Relaxed structures from a DFT study of a free-standing 0.8 nm diameter [0001] nanowire of Ru (P63/mmc); 16 atoms per repeat

They can include metastable forms, forms that only their symmetry keeps from distorting, and reference structures, such as a clean host or a free molecule. Many lattices were held, and may come from another functional.

A wire (16 Ru atoms), relaxed in PBEsol:
16
Lattice="4.2646 0 0 0 18.8 0 0 -9.4 16.2813" pbc="T F F"
Ru 1.066 2.822 5.614
Ru 1.066 5.38 5.605
Ru 3.198 1.417 6.245
Ru 3.198 3.936 6.163
Ru 3.198 6.556 6.284
Ru 1.066 1.573 7.777
Ru 1.066 4.087 7.787
Ru 1.066 6.795 7.813
Ru 3.198 2.605 8.468
Ru 3.198 5.313 8.494
Ru 3.198 7.828 8.504
Ru 1.066 2.844 9.997
Ru 1.066 7.983 10.036
Ru 1.066 5.464 10.119
Ru 3.198 4.02 10.676
Ru 3.198 6.578 10.668

A wire (16 Ru atoms), relaxed in r2SCAN:
16
Lattice="4.2646 0 0 0 18.8 0 0 -9.4 16.2813" pbc="T F F"
Ru 1.066 2.823 5.6
Ru 1.066 5.387 5.584
Ru 3.198 3.921 6.146
Ru 3.198 1.385 6.227
Ru 3.198 6.571 6.267
Ru 1.066 1.561 7.785
Ru 1.066 4.079 7.782
Ru 1.066 6.817 7.818
Ru 3.198 2.583 8.464
Ru 3.198 5.321 8.499
Ru 3.198 7.839 8.497
Ru 1.066 2.829 10.014
Ru 1.066 5.479 10.136
Ru 1.066 8.015 10.055
Ru 3.198 4.013 10.697
Ru 3.198 6.577 10.681

A wire (16 Ru atoms), relaxed in r2SCAN:
16
Lattice="4.2646 0 0 0 18.8 0 0 -9.4 16.2813" pbc="T F F"
Ru 1.066 2.76 5.502
Ru 1.066 5.346 5.538
Ru 3.198 1.407 6.233
Ru 3.198 3.978 6.198
Ru 3.198 6.631 6.249
Ru 1.066 1.465 7.761
Ru 1.066 4.027 7.772
Ru 1.066 6.757 7.783
Ru 3.198 2.643 8.499
Ru 3.198 5.373 8.509
Ru 3.198 7.935 8.52
Ru 1.066 2.769 10.033
Ru 1.066 7.992 10.048
Ru 1.066 5.422 10.083
Ru 3.198 4.054 10.743
Ru 3.198 6.64 10.779
